Relaxed crystal structures

KVO2F2 (P21/m), relaxed in r2SCAN+rVV10:
{"group": "P2_1/m", "cell": {"a": 6.634, "b": 3.545, "c": 7.705, "beta": 106.01}, "sites": [["K", "2e", 0.1074, 0.25, 0.2593], ["V", "2e", 0.3682, 0.25, 0.8186], ["O", "2e", 0.203, 0.25, 0.6234], ["O", "2e", 0.5892, 0.25, 0.1201], ["F", "2e", 0.1583, 0.25, 0.9397], ["F", "2e", 0.6118, 0.25, 0.7485]]}

KNbO2F2 (P21/m), relaxed in r2SCAN+rVV10:
{"group": "P2_1/m", "cell": {"a": 6.702, "b": 3.82, "c": 7.691, "beta": 102.04}, "sites": [["K", "2e", 0.0838, 0.25, 0.2641], ["Nb", "2e", 0.3858, 0.25, 0.8178], ["O", "2e", 0.2145, 0.25, 0.6139], ["O", "2e", 0.5746, 0.25, 0.1165], ["F", "2e", 0.1554, 0.25, 0.9436], ["F", "2e", 0.6455, 0.25, 0.7404]]}

RbNbO2Cl2 (P21/m), relaxed in r2SCAN+rVV10:
{"group": "P2_1/m", "cell": {"a": 8.212, "b": 3.793, "c": 9.145, "beta": 117.31}, "sites": [["Rb", "2e", 0.1391, 0.25, 0.334], ["Nb", "2e", 0.3422, 0.25, 0.8314], ["O", "2e", 0.1403, 0.25, 0.6475], ["O", "2e", 0.5951, 0.25, 0.1066], ["Cl", "2e", 0.1581, 0.25, 0.9763], ["Cl", "2e", 0.531, 0.25, 0.6889]]}

KNbO2F2 (Cmc21), relaxed in r2SCAN+rVV10:
{"group": "Cmc2_1", "cell": {"a": 3.895, "b": 15.471, "c": 5.927}, "sites": [["K", "4a", 0.5, 0.332, 0.45], ["Nb", "4a", 0, 0.4241, -0.0114], ["O", "4a", 0, 0.4816, 0.2828], ["O", "4a", 0.5, 0.4165, -0.0067], ["F", "4a", 0, 0.3397, 0.7359], ["F", "4a", 0, 0.3132, 0.168]]}

KNbO2F2 (Cmc21), relaxed in r2SCAN+rVV10:
{"group": "Cmc2_1", "cell": {"a": 3.773, "b": 15.353, "c": 6.385}, "sites": [["K", "4a", 0.5, 0.3471, 0.45], ["Nb", "4a", 0, 0.4098, 0.0109], ["F", "4a", 0, 0.4673, 0.3061], ["O", "4a", 0.5, 0.44, 0.0154], ["F", "4a", 0, 0.3624, 0.7272], ["O", "4a", 0, 0.3084, 0.1352]]}

RbTaO2Cl2 (P4/mmm), relaxed in r2SCAN+rVV10:
{"group": "P4/mmm", "cell": {"a": 3.878, "c": 8.444}, "sites": [["Rb", "1d", 0.5, 0.5, 0.5], ["Ta", "1a", 0, 0, 0], ["O", "2f", 0, 0.5, 0], ["Cl", "2g", 0, 0, 0.2929]]}

CsNbO2F2 (P4/mmm), relaxed in r2SCAN+rVV10:
{"group": "P4/mmm", "cell": {"a": 3.898, "c": 6.611}, "sites": [["Cs", "1d", 0.5, 0.5, 0.5], ["Nb", "1a", 0, 0, 0], ["O", "2f", 0, 0.5, 0], ["F", "2g", 0, 0, 0.2998]]}

LiNbO2F2 (I-4m2), relaxed in r2SCAN+rVV10:
{"group": "I-4m2", "cell": {"a": 3.816, "c": 9.791}, "sites": [["Li", "2c", 0, 0.5, 0.25], ["Nb", "2a", 0, 0, 0], ["O", "4f", 0, 0.5, 0.0328], ["F", "4e", 0, 0, 0.2043]]}

KVO2F2 (P21), no spin, relaxed in r2SCAN+rVV10:
{"group": "P2_1", "cell": {"a": 6.566, "b": 3.626, "c": 7.679, "beta": 105.63}, "sites": [["K", "2a", 0.1055, 0.25, 0.2597], ["V", "2a", 0.3706, 0.3033, 0.8195], ["O", "2a", 0.2076, 0.3019, 0.6223], ["O", "2a", 0.5883, 0.2599, 0.1211], ["F", "2a", 0.1594, 0.2428, 0.9384], ["F", "2a", 0.6186, 0.2436, 0.7558]]}

LiTaO2F2 (I-4m2), relaxed in r2SCAN+rVV10:
{"group": "I-4m2", "cell": {"a": 3.826, "c": 9.72}, "sites": [["Li", "2c", 0, 0.5, 0.25], ["Ta", "2a", 0, 0, 0], ["O", "4f", 0, 0.5, 0.0318], ["F", "4e", 0, 0, 0.2047]]}

LiNbO2F2 (C2), relaxed in r2SCAN+rVV10:
{"group": "C2", "cell": {"a": 5.403, "b": 5.409, "c": 5.578, "beta": 118.85}, "sites": [["Li", "2a", 0, 0, 0], ["Nb", "2b", 0, 0.7368, 0.5], ["O", "4c", 0.216, 0.0011, 0.4356], ["F", "4c", 0.2023, 0.7479, 0.909]]}
